Relaxed structures from a DFT study of Ru(cyclo[C(CH(CH2)(CH3))CHCHC(CH3)CHCH])(chd) adsorbed on Ru(10-15)

They can include metastable forms and reference structures, such as a clean host or a free molecule. Learned potentials proposed many of the starting structures, and made any amorphous part.

A slab (C16H21Ru101), relaxed in rev-vdW-DF2 with the first 50 atoms held:
138
Lattice="14.2115 0 0 -6.4626 11.9131 0 0 0 25" pbc="T T F"
Ru 7.378 0.919 6
Ru 6.086 3.301 6
Ru 4.793 5.684 6
Ru 3.501 8.067 6
Ru 2.208 10.449 6
Ru 0.273 0.148 6.134
Ru -1.02 2.53 6.134
Ru -2.312 4.913 6.134
Ru -3.605 7.296 6.134
Ru -4.897 9.678 6.134
Ru 4.793 1.058 6.803
Ru 3.501 3.441 6.803
Ru 2.208 5.824 6.803
Ru 0.916 8.206 6.803
Ru -0.377 10.589 6.803
Ru 11.899 0.287 6.937
Ru 10.607 2.67 6.937
Ru 9.314 5.053 6.937
Ru 8.022 7.435 6.937
Ru 6.729 9.818 6.937
Ru 2.208 1.198 7.607
Ru 0.916 3.581 7.607
Ru -0.377 5.963 7.607
Ru -1.669 8.346 7.607
Ru -2.962 10.729 7.607
Ru 9.314 0.427 7.741
Ru 8.022 2.81 7.741
Ru 6.729 5.192 7.741
Ru 5.437 7.575 7.741
Ru 4.144 9.957 7.741
Ru -0.377 1.338 8.411
Ru -1.669 3.72 8.411
Ru -2.962 6.103 8.411
Ru -4.254 8.485 8.411
Ru -5.547 10.868 8.411
Ru 6.729 0.567 8.544
Ru 5.437 2.949 8.544
Ru 4.144 5.332 8.544
Ru 2.852 7.714 8.544
Ru 1.559 10.097 8.544
Ru 11.25 1.477 9.214
Ru 9.957 3.86 9.214
Ru 8.665 6.242 9.214
Ru 7.372 8.625 9.214
Ru 6.08 11.008 9.214
Ru 4.144 0.706 9.348
Ru 2.852 3.089 9.348
Ru 1.559 5.471 9.348
Ru 0.267 7.854 9.348
Ru -1.026 10.237 9.348
Ru 8.67 1.622 10.014
Ru 7.376 4.004 10.007
Ru 6.098 6.391 10.014
Ru 4.797 8.767 10.022
Ru 3.508 11.152 10.02
Ru 1.567 0.851 10.126
Ru 0.272 3.225 10.123
Ru -1.025 5.608 10.126
Ru -2.31 7.991 10.134
Ru -3.597 10.382 10.118
Ru 6.077 1.754 10.795
Ru 4.791 4.143 10.791
Ru 3.482 6.517 10.797
Ru 2.198 8.921 10.788
Ru 0.914 11.284 10.752
Ru 10.581 5.725 10.943
Ru 9.293 8.125 10.933
Ru 8.006 10.5 10.933
Ru 13.167 0.991 10.957
Ru 11.89 3.368 10.957
Ru 2.185 4.264 11.637
Ru 0.929 6.677 11.585
Ru -0.389 9.04 11.64
Ru 10.589 1.112 11.708
Ru 3.472 1.879 11.653
Ru 9.28 3.501 11.717
Ru 8.006 5.879 11.742
Ru 5.408 10.642 11.742
Ru -1.673 11.409 11.651
Ru 6.698 8.264 11.756
Ru 0.881 2.013 12.336
Ru -3.008 9.175 12.337
Ru -4.295 11.543 12.336
Ru -0.372 4.424 12.365
Ru -1.729 6.771 12.407
Ru 7.95 1.222 12.483
Ru 6.666 3.634 12.469
Ru 5.394 6.01 12.474
Ru 4.094 8.372 12.482
Ru 2.813 10.791 12.459
Ru 9.995 7.002 13.083
Ru 8.708 9.347 13.087
Ru 7.443 11.702 13.083
Ru 5.454 1.458 13.231
Ru 12.577 2.182 13.172
Ru 4.187 3.822 13.22
Ru 11.261 4.566 13.19
Ru 2.861 6.178 13.236
Ru 1.623 8.573 13.328
Ru 0.242 10.947 13.299
Ru 0.167 6.562 14.032
H 8.921 1.135 14.491
H 1.37 4.214 14.619
H -1.633 8.95 14.585
H 8.204 2.721 15.001
C 11.52 1.791 15.077
C 10.367 2.634 15.073
H 11.367 0.715 15.194
C 9.021 2.01 15.185
C 10.507 4.04 15.192
C 0.918 5.016 15.232
C 1.481 9.772 15.326
C 12.808 2.352 15.414
C -2.392 4.604 15.396
H 9.617 4.637 15.409
C 0.41 10.771 15.402
H 2.511 10.117 15.46
C -1.27 3.744 15.613
C 1.221 8.391 15.609
C -1.273 8.877 15.633
H -2.319 5.636 15.746
C -0.132 7.868 15.727
H -0.616 1.683 15.759
H 1.735 5.499 15.811
H 0.753 11.745 15.777
H -1.693 10.987 15.906
H 2.044 7.805 16.026
C -0.863 10.285 16.086
H 8.894 1.583 16.197
C -0.03 4.339 16.242
H -2.136 8.519 16.217
H 1.259 2.575 16.426
H -0.246 7.134 16.54
H -0.402 5.114 16.938
C 0.779 3.328 17.071
H -0.679 10.277 17.18
H 1.58 3.855 17.609
H 0.151 2.81 17.811

A slab (C16H21Ru101), relaxed in rev-vdW-DF2 with the first 50 atoms held:
138
Lattice="14.2115 0 0 -6.4626 11.9131 0 0 0 25" pbc="T T F"
Ru 7.378 0.919 6
Ru 6.086 3.301 6
Ru 4.793 5.684 6
Ru 3.501 8.067 6
Ru 2.208 10.449 6
Ru 0.273 0.148 6.134
Ru -1.02 2.53 6.134
Ru -2.312 4.913 6.134
Ru -3.605 7.296 6.134
Ru -4.897 9.678 6.134
Ru 4.793 1.058 6.803
Ru 3.501 3.441 6.803
Ru 2.208 5.824 6.803
Ru 0.916 8.206 6.803
Ru -0.377 10.589 6.803
Ru 11.899 0.287 6.937
Ru 10.607 2.67 6.937
Ru 9.314 5.053 6.937
Ru 8.022 7.435 6.937
Ru 6.729 9.818 6.937
Ru 2.208 1.198 7.607
Ru 0.916 3.581 7.607
Ru -0.377 5.963 7.607
Ru -1.669 8.346 7.607
Ru -2.962 10.729 7.607
Ru 9.314 0.427 7.741
Ru 8.022 2.81 7.741
Ru 6.729 5.192 7.741
Ru 5.437 7.575 7.741
Ru 4.144 9.957 7.741
Ru -0.377 1.338 8.411
Ru -1.669 3.72 8.411
Ru -2.962 6.103 8.411
Ru -4.254 8.485 8.411
Ru -5.547 10.868 8.411
Ru 6.729 0.567 8.544
Ru 5.437 2.949 8.544
Ru 4.144 5.332 8.544
Ru 2.852 7.714 8.544
Ru 1.559 10.097 8.544
Ru 11.25 1.477 9.214
Ru 9.957 3.86 9.214
Ru 8.665 6.242 9.214
Ru 7.372 8.625 9.214
Ru 6.08 11.008 9.214
Ru 4.144 0.706 9.348
Ru 2.852 3.089 9.348
Ru 1.559 5.471 9.348
Ru 0.267 7.854 9.348
Ru -1.026 10.237 9.348
Ru 8.671 1.623 10.01
Ru 7.381 4.007 10.01
Ru 6.083 6.384 10.004
Ru 4.787 8.761 10.019
Ru 3.484 11.159 10.024
Ru 1.571 0.847 10.131
Ru 0.282 3.239 10.113
Ru -1.013 5.618 10.118
Ru -2.312 8 10.128
Ru -3.61 10.376 10.136
Ru 6.078 1.757 10.797
Ru 4.787 4.136 10.796
Ru 3.496 6.513 10.79
Ru 2.204 8.908 10.764
Ru 0.913 11.287 10.801
Ru 13.181 0.996 10.921
Ru 11.877 3.353 10.93
Ru 10.586 5.75 10.932
Ru 9.286 8.131 10.933
Ru 8.015 10.514 10.927
Ru 0.892 6.647 11.637
Ru -0.397 9.041 11.634
Ru 10.582 1.128 11.737
Ru 3.477 1.875 11.653
Ru 9.29 3.503 11.748
Ru 2.181 4.272 11.654
Ru 7.991 5.889 11.732
Ru 5.395 10.704 11.697
Ru -1.696 11.415 11.661
Ru 6.698 8.227 11.777
Ru 0.895 2.063 12.325
Ru -0.428 4.388 12.328
Ru -1.685 6.753 12.313
Ru -4.304 11.578 12.335
Ru -2.993 9.146 12.395
Ru 7.974 1.273 12.464
Ru 6.681 3.624 12.471
Ru 5.39 5.98 12.476
Ru 4.067 8.35 12.51
Ru 2.855 10.746 12.554
Ru 12.591 2.231 13.084
Ru 11.302 4.536 13.077
Ru 10.017 6.915 13.143
Ru 7.361 11.744 13.101
Ru 5.483 1.429 13.234
Ru 4.188 3.807 13.236
Ru 2.897 6.164 13.229
Ru 8.606 9.334 13.16
Ru 1.535 8.511 13.28
Ru 0.282 11.015 13.251
Ru 5.984 9.781 13.854
C -2.825 9.138 14.612
H -0.75 7.231 14.712
H -1.866 9.652 14.765
C -4.022 9.937 14.835
C 2.002 10.288 14.836
C 3.383 10.739 14.807
H 4.236 7.763 14.947
H 3.546 11.818 14.897
H -6.353 11.907 14.941
C -2.867 7.718 14.966
H -3.877 11.016 14.971
H 1.257 11.133 15.012
C 8.899 7.898 15.207
C 7.094 11.075 15.245
C 10.098 7.115 15.294
C 8.958 9.345 15.271
C -1.589 7.058 15.41
C 1.663 8.97 15.353
C 4.455 9.887 15.378
H -1.707 5.972 15.532
H 7.956 7.416 15.477
H 0.623 8.896 15.703
H 10.07 6.131 15.771
C 4.101 8.465 15.802
H 6.383 11.642 15.867
C 7.918 10.097 16.092
H 4.938 10.43 16.204
C 2.658 8.316 16.291
H 2.416 7.248 16.428
H -1.287 7.489 16.385
H 7.217 9.325 16.468
H 4.811 8.124 16.574
H -4.984 11.584 17.015
H 2.56 8.796 17.287
C -5.659 10.77 17.321
H -5.078 10.046 17.914
H 7.775 11.202 17.968

A slab (C16H21Ru101), relaxed in rev-vdW-DF2 with the first 50 atoms held:
138
Lattice="14.2115 0 0 -6.4626 11.9131 0 0 0 25" pbc="T T F"
Ru 7.378 0.919 6
Ru 6.086 3.301 6
Ru 4.793 5.684 6
Ru 3.501 8.067 6
Ru 2.208 10.449 6
Ru 0.273 0.148 6.134
Ru -1.02 2.53 6.134
Ru -2.312 4.913 6.134
Ru -3.605 7.296 6.134
Ru -4.897 9.678 6.134
Ru 4.793 1.058 6.803
Ru 3.501 3.441 6.803
Ru 2.208 5.824 6.803
Ru 0.916 8.206 6.803
Ru -0.377 10.589 6.803
Ru 11.899 0.287 6.937
Ru 10.607 2.67 6.937
Ru 9.314 5.053 6.937
Ru 8.022 7.435 6.937
Ru 6.729 9.818 6.937
Ru 2.208 1.198 7.607
Ru 0.916 3.581 7.607
Ru -0.377 5.963 7.607
Ru -1.669 8.346 7.607
Ru -2.962 10.729 7.607
Ru 9.314 0.427 7.741
Ru 8.022 2.81 7.741
Ru 6.729 5.192 7.741
Ru 5.437 7.575 7.741
Ru 4.144 9.957 7.741
Ru -0.377 1.338 8.411
Ru -1.669 3.72 8.411
Ru -2.962 6.103 8.411
Ru -4.254 8.485 8.411
Ru -5.547 10.868 8.411
Ru 6.729 0.567 8.544
Ru 5.437 2.949 8.544
Ru 4.144 5.332 8.544
Ru 2.852 7.714 8.544
Ru 1.559 10.097 8.544
Ru 11.25 1.477 9.214
Ru 9.957 3.86 9.214
Ru 8.665 6.242 9.214
Ru 7.372 8.625 9.214
Ru 6.08 11.008 9.214
Ru 4.144 0.706 9.348
Ru 2.852 3.089 9.348
Ru 1.559 5.471 9.348
Ru 0.267 7.854 9.348
Ru -1.026 10.237 9.348
Ru 8.681 1.623 10.017
Ru 7.385 4.002 10.023
Ru 6.088 6.386 10.01
Ru 4.791 8.765 10.005
Ru 3.501 11.15 10.004
Ru 1.558 0.842 10.132
Ru 0.26 3.224 10.122
Ru -1.016 5.613 10.114
Ru -2.312 7.999 10.125
Ru -3.604 10.376 10.137
Ru 6.073 1.749 10.797
Ru 4.781 4.145 10.79
Ru 3.494 6.52 10.792
Ru 2.196 8.907 10.794
Ru 0.916 11.288 10.791
Ru 13.164 0.959 10.944
Ru 11.874 3.361 10.932
Ru 10.591 5.734 10.931
Ru 9.287 8.14 10.951
Ru 8.023 10.533 10.97
Ru 3.524 1.902 11.579
Ru 2.152 4.264 11.61
Ru 0.893 6.648 11.646
Ru -1.672 11.424 11.618
Ru 10.589 1.111 11.745
Ru 7.99 5.873 11.743
Ru 6.709 8.261 11.707
Ru -0.408 9.029 11.654
Ru 5.41 10.646 11.708
Ru 9.292 3.496 11.752
Ru -0.431 4.398 12.336
Ru -1.709 6.776 12.334
Ru -2.985 9.118 12.339
Ru 0.824 2.053 12.383
Ru 7.982 1.242 12.476
Ru 6.698 3.619 12.466
Ru 5.415 6.038 12.452
Ru 4.085 8.376 12.475
Ru 2.787 10.782 12.467
Ru -4.224 11.555 12.454
Ru 12.558 2.226 13.086
Ru 11.29 4.584 13.089
Ru 10.015 6.925 13.079
Ru 2.866 6.185 13.24
Ru 1.582 8.585 13.229
Ru 8.633 9.279 13.176
Ru 0.324 10.959 13.223
Ru 7.35 11.704 13.2
Ru 5.469 1.422 13.258
Ru 4.188 3.809 13.289
H -3.147 10.964 13.858
Ru 2.672 1.822 14.027
H 4.73 8.393 14.569
C -3.243 11.84 14.67
H 4.328 0.034 14.833
C 7.373 8.832 15.023
H 4.165 10.067 14.984
C 3.39 4.617 15.131
H 7.108 7.773 15.061
C 6.312 9.788 15.067
H 3.068 5.696 15.249
C 4.917 9.298 15.204
C 6.591 11.169 15.213
H 1.329 3.883 15.28
C 4.784 4.292 15.326
H 5.692 2.31 15.431
C 2.378 3.596 15.396
H 5.474 5.139 15.376
C 8.703 9.232 15.393
C -6.253 11.591 15.357
H -2.673 9.261 15.526
C -5.215 10.607 15.505
H 5.772 11.843 15.476
H 0.411 0.691 15.709
H 9.415 8.484 15.741
C -3.838 11.084 15.872
C 2.738 2.418 16.113
C 5.208 3.058 16.111
H 4.752 8.933 16.236
C -2.876 9.984 16.334
H 1.916 1.894 16.616
H -1.913 10.432 16.619
H -3.957 11.8 16.705
H 6.009 3.331 16.821
C 4.052 2.386 16.861
H 4.33 1.353 17.128
H -3.267 9.436 17.205
H 3.901 2.92 17.821

A slab (C16H21Ru101), relaxed in rev-vdW-DF2 with the first 50 atoms held:
138
Lattice="14.2115 0 0 -6.4626 11.9131 0 0 0 25" pbc="T T F"
Ru 7.378 0.919 6
Ru 6.086 3.301 6
Ru 4.793 5.684 6
Ru 3.501 8.067 6
Ru 2.208 10.449 6
Ru 0.273 0.148 6.134
Ru -1.02 2.53 6.134
Ru -2.312 4.913 6.134
Ru -3.605 7.296 6.134
Ru -4.897 9.678 6.134
Ru 4.793 1.058 6.803
Ru 3.501 3.441 6.803
Ru 2.208 5.824 6.803
Ru 0.916 8.206 6.803
Ru -0.377 10.589 6.803
Ru 11.899 0.287 6.937
Ru 10.607 2.67 6.937
Ru 9.314 5.053 6.937
Ru 8.022 7.435 6.937
Ru 6.729 9.818 6.937
Ru 2.208 1.198 7.607
Ru 0.916 3.581 7.607
Ru -0.377 5.963 7.607
Ru -1.669 8.346 7.607
Ru -2.962 10.729 7.607
Ru 9.314 0.427 7.741
Ru 8.022 2.81 7.741
Ru 6.729 5.192 7.741
Ru 5.437 7.575 7.741
Ru 4.144 9.957 7.741
Ru -0.377 1.338 8.411
Ru -1.669 3.72 8.411
Ru -2.962 6.103 8.411
Ru -4.254 8.485 8.411
Ru -5.547 10.868 8.411
Ru 6.729 0.567 8.544
Ru 5.437 2.949 8.544
Ru 4.144 5.332 8.544
Ru 2.852 7.714 8.544
Ru 1.559 10.097 8.544
Ru 11.25 1.477 9.214
Ru 9.957 3.86 9.214
Ru 8.665 6.242 9.214
Ru 7.372 8.625 9.214
Ru 6.08 11.008 9.214
Ru 4.144 0.706 9.348
Ru 2.852 3.089 9.348
Ru 1.559 5.471 9.348
Ru 0.267 7.854 9.348
Ru -1.026 10.237 9.348
Ru 8.669 1.619 10.006
Ru 7.366 3.997 10.024
Ru 6.068 6.38 10.028
Ru 4.78 8.771 10.02
Ru 3.5 11.147 10.004
Ru 1.566 0.854 10.112
Ru 0.281 3.228 10.118
Ru -1.031 5.614 10.118
Ru -2.303 7.994 10.127
Ru -3.599 10.386 10.114
Ru 6.083 1.758 10.806
Ru 4.789 4.128 10.789
Ru 3.497 6.529 10.796
Ru 2.192 8.907 10.783
Ru 0.908 11.29 10.799
Ru 13.175 0.979 10.941
Ru 11.887 3.375 10.946
Ru 10.593 5.751 10.918
Ru 9.301 8.125 10.947
Ru 8.006 10.502 10.937
Ru 3.471 1.89 11.644
Ru 2.18 4.254 11.627
Ru 0.87 6.654 11.626
Ru 10.578 1.11 11.732
Ru 9.331 3.443 11.729
Ru 7.979 5.936 11.719
Ru 6.721 8.278 11.697
Ru -0.407 9.031 11.655
Ru 5.413 10.662 11.743
Ru -1.701 11.412 11.654
Ru 0.868 2.01 12.337
Ru -0.351 4.386 12.316
Ru -1.71 6.804 12.328
Ru -2.985 9.198 12.329
Ru -4.296 11.559 12.329
Ru 7.977 1.197 12.479
Ru 2.8 10.792 12.456
Ru 6.715 3.628 12.586
Ru 5.395 6.024 12.576
Ru 4.114 8.424 12.582
Ru 12.589 2.184 13.092
Ru 9.918 6.941 13.12
Ru 8.746 9.374 13.092
Ru 7.414 11.712 13.089
Ru 5.454 1.364 13.238
Ru 4.098 3.779 13.223
Ru 11.335 4.566 13.167
Ru 1.536 8.575 13.223
Ru 0.298 10.954 13.23
Ru 2.815 6.171 13.281
Ru 8.718 4.727 13.823
H 6.249 3.162 14.331
C 5.939 6.973 14.495
C 5.292 8.285 14.483
H 7.032 6.983 14.6
H 5.956 9.153 14.563
C 7.04 3.921 14.868
C 3.939 8.441 14.902
H -0.677 4.83 14.985
C -1.765 4.956 15.043
C 5.248 5.809 14.964
C 11.673 3.747 15.109
H 10.246 7.129 15.077
H 12.161 2.747 15.211
C 3.813 5.936 15.227
C 3.165 7.231 15.191
H 4.032 10.596 15.156
C 10.271 3.863 15.448
H 7.52 3.158 15.51
H 9.736 2.926 15.63
H -1.693 7.055 15.567
C 3.539 9.72 15.605
H 2.451 9.893 15.577
C 6.088 4.771 15.731
C 9.65 5.101 15.796
H 3.329 5.165 15.829
H 2.263 7.356 15.802
C -2.209 6.135 15.886
C 10.488 6.364 15.89
H 4.564 3.225 16.051
H 6.729 5.376 16.404
H 8.812 5.04 16.499
C 5.258 3.851 16.64
H 3.845 9.654 16.667
H 10.192 6.937 16.786
H -1.881 5.93 16.926
H 5.929 3.17 17.183
H 4.677 4.416 17.383
